Relaxed structures from a DFT study of these cases:
- Cu (Fm-3m)
- pseudomorphic Cu on Ta(110)

They can include metastable forms and reference structures, such as a clean host or a free molecule. Learned potentials proposed many of the starting structures, and made any amorphous part.

Whole layers (CuTa8), relaxed in r2SCAN+rVV10 with the first 2 atoms held:
9
Lattice="2.8529 0 0 1.9019 2.6897 0 0 0 38.3" pbc="T T F"
Ta 0 0 2
Ta 0.951 1.345 4.329
Ta 2.852 0 6.643
Ta 3.804 1.346 8.979
Ta 2.853 0.001 11.305
Ta 0.952 1.346 13.645
Ta 2.853 0.001 15.968
Ta 3.804 1.347 18.258
Cu 2.849 0.005 20.23

Whole layers (CuTa8), relaxed in PBEsol with the first 2 atoms held:
9
Lattice="2.8418 0 0 1.8946 2.6793 0 0 0 38.1522" pbc="T T F"
Ta 0 0 1.992
Ta 0.947 1.34 4.313
Ta 0 0 6.616
Ta 3.789 1.34 8.939
Ta 2.841 0.001 11.254
Ta 3.789 1.34 13.583
Ta 2.841 0.001 15.894
Ta 3.789 1.34 18.175
Cu 0.001 0 20.146

Whole layers (CuTa8), relaxed in rev-vdW-DF2 with the first 2 atoms held:
9
Lattice="2.8583 0 0 1.9055 2.6948 0 0 0 38.3732" pbc="T T F"
Ta 0 0 2.004
Ta 0.953 1.347 4.338
Ta 2.857 0.001 6.653
Ta 3.809 1.35 8.989
Ta 2.855 0.003 11.317
Ta 3.807 1.352 13.658
Ta 2.853 0.004 15.982
Ta 3.807 1.352 18.274
Cu 2.857 0.003 20.278

Whole layers (CuTa8), relaxed in RPBE with the first 2 atoms held:
9
Lattice="2.8918 0 0 1.9279 2.7264 0 0 0 38.8232" pbc="T T F"
Ta 0 0 2.027
Ta 0.964 1.363 4.388
Ta 0.001 0 6.733
Ta 0.964 1.363 9.1
Ta 1.928 2.726 11.459
Ta 0.965 1.362 13.83
Ta 1.928 2.725 16.185
Ta 3.855 1.363 18.501
Cu 2.887 0.002 20.534

Whole layers (Cu2Ta8), relaxed in r2SCAN+rVV10 with the first 2 atoms held:
10
Lattice="2.8529 0 0 1.9019 2.6897 0 0 0 38.3" pbc="T T F"
Ta 0 0 2
Ta 0.951 1.345 4.329
Ta 0 0 6.642
Ta 3.803 1.345 8.977
Ta 2.853 0 11.305
Ta 0.952 1.344 13.638
Ta 1.902 2.689 15.969
Ta 3.801 1.347 18.253
Cu 2.849 0.003 20.296
Cu 1.313 1.089 21.965

Whole layers (Cu2Ta8), relaxed in r2SCAN+rVV10 with the first 2 atoms held:
10
Lattice="2.8529 0 0 1.9019 2.6897 0 0 0 38.3" pbc="T T F"
Ta 0 0 2
Ta 0.951 1.345 4.329
Ta 0 0 6.642
Ta 0.951 1.345 8.977
Ta 0 0 11.305
Ta 3.802 1.346 13.638
Ta 2.851 0.001 15.969
Ta 0.953 1.343 18.252
Cu 1.903 2.688 20.296
Cu 3.439 1.602 21.965

Whole layers (Cu2Ta8), relaxed in PBEsol with the first 2 atoms held:
10
Lattice="2.8418 0 0 1.8946 2.6793 0 0 0 38.1522" pbc="T T F"
Ta 0 0 1.992
Ta 0.947 1.34 4.313
Ta 1.895 2.679 6.616
Ta 0.949 1.339 8.94
Ta 1.897 2.678 11.256
Ta 0.951 1.337 13.578
Ta 1.9 2.676 15.896
Ta 0.95 1.338 18.177
Cu 1.902 2.674 20.219
Cu 1.329 1.07 21.899

Whole layers (Cu2Ta8), relaxed in rev-vdW-DF2 with the first 2 atoms held:
10
Lattice="2.8583 0 0 1.9055 2.6948 0 0 0 38.3732" pbc="T T F"
Ta 0 0 2.004
Ta 0.953 1.347 4.338
Ta 1.909 2.693 6.654
Ta 0.958 1.344 8.992
Ta 1.913 2.69 11.323
Ta 0.962 1.341 13.658
Ta 1.915 2.688 15.989
Ta 0.959 1.343 18.283
Cu 2.858 0.001 20.349
Cu 1.337 1.076 22.073

Whole layers (Cu2Ta8), relaxed in RPBE with the first 2 atoms held:
10
Lattice="2.8918 0 0 1.9279 2.7264 0 0 0 38.8232" pbc="T T F"
Ta 0 0 2.027
Ta 0.964 1.363 4.388
Ta 2.891 0 6.733
Ta 3.855 1.364 9.1
Ta 2.891 0 11.461
Ta 0.964 1.363 13.825
Ta 1.927 2.726 16.19
Ta 3.855 1.364 18.501
Cu 1.929 2.725 20.606
Cu 1.341 1.096 22.382

Whole layers (Cu3Ta8), relaxed in r2SCAN+rVV10 with the first 2 atoms held:
11
Lattice="2.8529 0 0 1.9019 2.6897 0 0 0 38.3" pbc="T T F"
Ta 0 0 2
Ta 0.951 1.345 4.329
Ta 2.851 0.001 6.643
Ta 3.801 1.347 8.977
Ta 2.85 0.002 11.305
Ta 3.798 1.349 13.642
Ta 2.844 0.006 15.964
Ta 3.796 1.35 18.232
Cu 2.848 0.003 20.28
Cu 1.308 1.092 22.027
Cu 1.904 2.688 23.692

Whole layers (Cu3Ta8), relaxed in r2SCAN+rVV10 with the first 2 atoms held:
11
Lattice="2.8529 0 0 1.9019 2.6897 0 0 0 38.3" pbc="T T F"
Ta 0 0 2
Ta 0.951 1.345 4.329
Ta 2.851 0.001 6.643
Ta 3.802 1.347 8.977
Ta 2.85 0.003 11.305
Ta 3.799 1.349 13.642
Ta 2.846 0.006 15.964
Ta 3.796 1.351 18.232
Cu 2.848 0.004 20.279
Cu 1.322 1.083 22.029
Cu 2.636 2.171 23.693

Whole layers (Cu3Ta8), relaxed in PBEsol with the first 2 atoms held:
11
Lattice="2.8418 0 0 1.8946 2.6793 0 0 0 38.1522" pbc="T T F"
Ta 0 0 1.992
Ta 0.947 1.34 4.313
Ta 2.842 0 6.616
Ta 0.948 1.34 8.938
Ta 1.896 2.678 11.253
Ta 0.948 1.339 13.579
Ta 0 0 15.888
Ta 3.789 1.34 18.152
Cu 1.902 2.674 20.198
Cu 1.335 1.066 21.958
Cu 2.653 2.143 23.633

Whole layers (Cu3Ta8), relaxed in rev-vdW-DF2 with the first 2 atoms held:
11
Lattice="2.8583 0 0 1.9055 2.6948 0 0 0 38.3732" pbc="T T F"
Ta 0 0 2.004
Ta 0.953 1.347 4.338
Ta 2.858 0.001 6.654
Ta 3.809 1.349 8.991
Ta 2.857 0.001 11.32
Ta 3.808 1.35 13.66
Ta 2.854 0.003 15.983
Ta 3.806 1.351 18.26
Cu 1.913 2.69 20.333
Cu 1.356 1.062 22.131
Cu 2.694 2.138 23.85

Whole layers (Cu3Ta8), relaxed in RPBE with the first 2 atoms held:
11
Lattice="2.8918 0 0 1.9279 2.7264 0 0 0 38.8232" pbc="T T F"
Ta 0 0 2.027
Ta 0.964 1.363 4.388
Ta 2.89 0.001 6.733
Ta 3.852 1.366 9.098
Ta 2.887 0.003 11.458
Ta 3.848 1.369 13.825
Ta 2.882 0.007 16.181
Ta 3.845 1.371 18.478
Cu 2.888 0.003 20.591
Cu 1.35 1.091 22.455
Cu 2.69 2.188 24.225

Whole layers (CuTa8), relaxed in r2SCAN+rVV10 with the first 2 atoms held:
9
Lattice="2.8529 0 0 1.9019 2.6897 0 0 0 38.3" pbc="T T F"
Ta 0 0 2
Ta 0.951 1.345 4.329
Ta 0 0 6.643
Ta 0.951 1.345 8.98
Ta 0 0 11.311
Ta 3.803 1.345 13.649
Ta 2.852 0 15.923
Cu 3.802 1.346 17.991
Ta 2.85 0.002 19.999

Whole layers (CuTa8), relaxed in PBEsol with the first 2 atoms held:
9
Lattice="2.8418 0 0 1.8946 2.6793 0 0 0 38.1522" pbc="T T F"
Ta 0 0 1.992
Ta 0.947 1.34 4.313
Ta 2.842 0 6.616
Ta 3.788 1.34 8.94
Ta 2.841 0.001 11.259
Ta 3.788 1.341 13.584
Ta 2.84 0.001 15.851
Cu 3.788 1.341 17.919
Ta 2.839 0.002 19.93

Whole layers (CuTa8), relaxed in rev-vdW-DF2 with the first 2 atoms held:
9
Lattice="2.8583 0 0 1.9055 2.6948 0 0 0 38.3732" pbc="T T F"
Ta 0 0 2.004
Ta 0.953 1.347 4.338
Ta 2.858 0 6.655
Ta 3.811 1.348 8.992
Ta 2.858 0 11.325
Ta 3.81 1.348 13.663
Ta 2.857 0.001 15.942
Cu 3.81 1.348 18.035
Ta 2.858 0 20.074

Whole layers (CuTa8), relaxed in RPBE with the first 2 atoms held:
9
Lattice="2.8918 0 0 1.9279 2.7264 0 0 0 38.8232" pbc="T T F"
Ta 0 0 2.027
Ta 0.964 1.363 4.388
Ta 0.001 0 6.733
Ta 3.854 1.363 9.101
Ta 2.891 0.002 11.464
Ta 3.853 1.364 13.833
Ta 2.889 0.002 16.133
Cu 3.853 1.365 18.27
Ta 2.886 0.004 20.342
